Relaxed crystal structures

Sr3Ga3Ge2NbO14 (P321), relaxed in HSE06:
{"group": "P321", "cell": {"a": 8.409, "c": 5.117}, "sites": [["Sr", "3e", 0.423, 0, 0], ["Ga", "3f", 0.7513, 0, 0.5], ["Ge", "2d", "1/3", "2/3", 0.4684], ["Nb", "1a", 0, 0, 0], ["O", "2d", "1/3", "2/3", 0.8027], ["O", "6g", 0.0902, 0.2169, 0.7676], ["O", "6g", 0.1579, 0.6931, 0.3219]]}

Sr6GaN5 (P63/mcm), relaxed in HSE06:
{"group": "P6_3/mcm", "cell": {"a": 6.663, "c": 12.968}, "sites": [["Sr", "12k", 0.409, 0, 0.1239], ["Ga", "2a", 0, 0, 0.25], ["N", "4d", "1/3", "2/3", 0], ["N", "6g", 0.7162, 0, 0.25]]}

Na3Sr3GaSb4 (P63mc), relaxed in HSE06:
{"group": "P6_3mc", "cell": {"a": 10.206, "c": 7.989}, "sites": [["Na", "6c", 0.141, 0.859, 0], ["Sr", "6c", 0.4804, 0.5196, 0.3253], ["Ga", "2b", "1/3", "2/3", 0.6977], ["Sb", "2b", "1/3", "2/3", 0.0463], ["Sb", "6c", 0.1872, 0.8128, 0.6029]]}

SrGa2Te2Se2 (Cccm), relaxed in HSE06:
{"group": "Cccm", "cell": {"a": 6.569, "b": 11.397, "c": 11.505}, "sites": [["Sr", "4a", 0, 0, 0.25], ["Ga", "8l", 0.0119, 0.2637, 0], ["Te", "8k", 0.25, 0.25, 0.3272], ["Se", "8l", 0.2253, 0.0874, 0]]}

SrGa2Te2Se2 (Fddd), relaxed in HSE06:
{"group": "Fddd", "origin": 2, "cell": {"a": 13.25, "b": 22.366, "c": 22.945}, "sites": [["Sr", "8a", 0.125, 0.125, 0.125], ["Sr", "8b", 0.125, 0.125, 0.625], ["Sr", "16g", 0.125, 0.125, 0.3769], ["Ga", "32h", 0.1319, -0.0127, -0.0005], ["Ga", "32h", 0.4102, 0.058, -0.0006], ["Te", "32h", 0.0016, -0.0006, 0.0857], ["Te", "32h", 0.498, 0.0005, 0.0859], ["Se", "32h", 0.2329, 0.0791, -0.0016], ["Se", "32h", 0.2477, 0.9046, -0.001]]}

Sr3Ga3Ge2SbO14 (P321), relaxed in HSE06:
{"group": "P321", "cell": {"a": 8.399, "c": 5.128}, "sites": [["Sr", "3e", 0.4268, 0, 0], ["Ga", "3f", 0.754, 0, 0.5], ["Ge", "2d", "1/3", "2/3", 0.471], ["Sb", "1a", 0, 0, 0], ["O", "2d", "1/3", "2/3", 0.8049], ["O", "6g", 0.09, 0.2174, 0.7693], ["O", "6g", 0.159, 0.6952, 0.3254]]}
